Relaxed surfaces of RhGa (Pm-3m)

Miller indices refer to the conventional cell with roughly a = 3.0 Å. A slab's termination, or an adsorbate's site, needn't be the most stable one. Unless it was free, the lattice is the bulk crystal's, which may come from another functional.

A (110) slab (4 Ga and 4 Rh atoms), relaxed in r2SCAN:
8
Lattice="3.0029 0 0 0 4.2467 0 0 0 20.71" pbc="T T F"
Ga 1.501 2.123 7.051
Rh 0 0 7.282
Ga 1.501 0 9.283
Rh 0 2.123 9.345
Rh 0 0 11.365
Ga 1.501 2.123 11.427
Rh 0 2.123 13.428
Ga 1.501 0 13.659

A (110) slab with H added as an adsorbate (16 Ga, 1 H and 16 Rh atoms), relaxed in r2SCAN with the first 16 atoms held:
33
Lattice="6.0057 4.2467 0 -6.0057 4.2467 0 0 0 20.71" pbc="T T F"
Ga -1.501 2.123 5.801
Ga 1.501 2.123 5.801
Ga -1.501 6.37 5.801
Ga 1.501 6.37 5.801
Rh 0 0 6.032
Rh -3.003 4.247 6.032
Rh 0 4.247 6.032
Rh 3.003 4.247 6.032
Ga -4.504 4.247 8.033
Ga -1.501 4.247 8.033
Ga 1.501 4.247 8.033
Ga 4.504 4.247 8.033
Rh -3.003 2.123 8.095
Rh 0 2.123 8.095
Rh 3.003 2.123 8.095
Rh 0 6.37 8.095
Rh 0 0.033 10.112
Rh -3.003 4.248 10.121
Rh 0 4.212 10.113
Rh 3.003 4.248 10.121
Ga -1.516 2.123 10.188
Ga 1.516 2.123 10.188
Ga -1.495 6.37 10.177
Ga 1.495 6.37 10.177
Rh -2.986 6.371 12.187
Rh 0 6.37 12.159
Rh 2.986 6.371 12.187
Rh 0 2.124 12.27
Ga -1.483 4.244 12.431
Ga 1.483 4.244 12.431
Ga -4.524 4.251 12.435
Ga 4.524 4.251 12.435
H 0 2.113 13.854

A (110) slab with H added as an adsorbate (16 Ga, 1 H and 16 Rh atoms), relaxed in r2SCAN with the first 16 atoms held:
33
Lattice="6.0057 4.2467 0 -6.0057 4.2467 0 0 0 20.71" pbc="T T F"
Ga -1.501 2.123 5.801
Ga 1.501 2.123 5.801
Ga -1.501 6.37 5.801
Ga 1.501 6.37 5.801
Rh 0 0 6.032
Rh -3.003 4.247 6.032
Rh 0 4.247 6.032
Rh 3.003 4.247 6.032
Ga -4.504 4.247 8.033
Ga -1.501 4.247 8.033
Ga 1.501 4.247 8.033
Ga 4.504 4.247 8.033
Rh -3.003 2.123 8.095
Rh 0 2.123 8.095
Rh 3.003 2.123 8.095
Rh 0 6.37 8.095
Rh -0.007 0.006 10.118
Rh 0.001 4.241 10.124
Rh 3.001 4.241 10.124
Rh -2.996 4.253 10.118
Ga -1.49 2.125 10.179
Ga 1.501 2.119 10.177
Ga -1.513 6.371 10.179
Ga 1.501 6.378 10.171
Rh -2.973 2.124 12.171
Rh 0.055 2.101 12.232
Rh 2.948 2.101 12.232
Rh -0.03 6.37 12.171
Ga -4.504 4.192 12.38
Ga 1.501 4.318 12.371
Ga -1.493 4.24 12.462
Ga 4.496 4.24 12.462
H 1.501 2.435 13.276

A (110) slab with S added as an adsorbate (16 Ga, 16 Rh and 1 S atoms), relaxed in r2SCAN with the first 16 atoms held:
33
Lattice="6.0057 4.2467 0 -6.0057 4.2467 0 0 0 20.71" pbc="T T F"
Ga -1.501 2.123 5.801
Ga 1.501 2.123 5.801
Ga -1.501 6.37 5.801
Ga 1.501 6.37 5.801
Rh 0 0 6.032
Rh -3.003 4.247 6.032
Rh 0 4.247 6.032
Rh 3.003 4.247 6.032
Ga -4.504 4.247 8.033
Ga -1.501 4.247 8.033
Ga 1.501 4.247 8.033
Ga 4.504 4.247 8.033
Rh -3.003 2.123 8.095
Rh 0 2.123 8.095
Rh 3.003 2.123 8.095
Rh 0 6.37 8.095
Rh -2.981 4.251 10.095
Rh 5.984 4.251 10.095
Ga -1.483 2.111 10.162
Ga 1.501 2.11 10.203
Rh 0.028 4.218 10.168
Rh 2.975 4.218 10.168
Ga -1.52 6.357 10.162
Ga 1.501 6.369 10.172
Rh -2.926 2.15 12.154
Rh -0.077 6.396 12.154
Rh 0.04 1.949 12.258
Ga -4.504 4.111 12.331
Rh -3.043 6.196 12.258
Ga -1.429 4.206 12.44
Ga 4.432 4.206 12.44
Ga 1.501 4.524 12.591
S 1.501 2.739 13.955

A (110) slab with S added as an adsorbate (16 Ga, 16 Rh and 1 S atoms), relaxed in r2SCAN with the first 16 atoms held:
33
Lattice="6.0057 4.2467 0 -6.0057 4.2467 0 0 0 20.71" pbc="T T F"
Ga -1.501 2.123 5.801
Ga 1.501 2.123 5.801
Ga -1.501 6.37 5.801
Ga 1.501 6.37 5.801
Rh 0 0 6.032
Rh -3.003 4.247 6.032
Rh 0 4.247 6.032
Rh 3.003 4.247 6.032
Ga -4.504 4.247 8.033
Ga -1.501 4.247 8.033
Ga 1.501 4.247 8.033
Ga 4.504 4.247 8.033
Rh -3.003 2.123 8.095
Rh 0 2.123 8.095
Rh 3.003 2.123 8.095
Rh 0 6.37 8.095
Rh -3.01 4.243 10.116
Rh 3.01 4.243 10.116
Rh 0 0.017 10.156
Ga -1.496 2.126 10.165
Ga 1.496 2.126 10.165
Rh 0 4.239 10.155
Ga -1.489 6.372 10.166
Ga 1.489 6.372 10.166
Rh -3.007 6.354 12.141
Rh 3.007 6.354 12.141
Rh 0 2.178 12.213
Rh 0 6.312 12.191
Ga -4.4 4.196 12.376
Ga -1.493 4.237 12.42
Ga 1.493 4.237 12.42
Ga 4.4 4.196 12.376
S 0 0.456 13.985
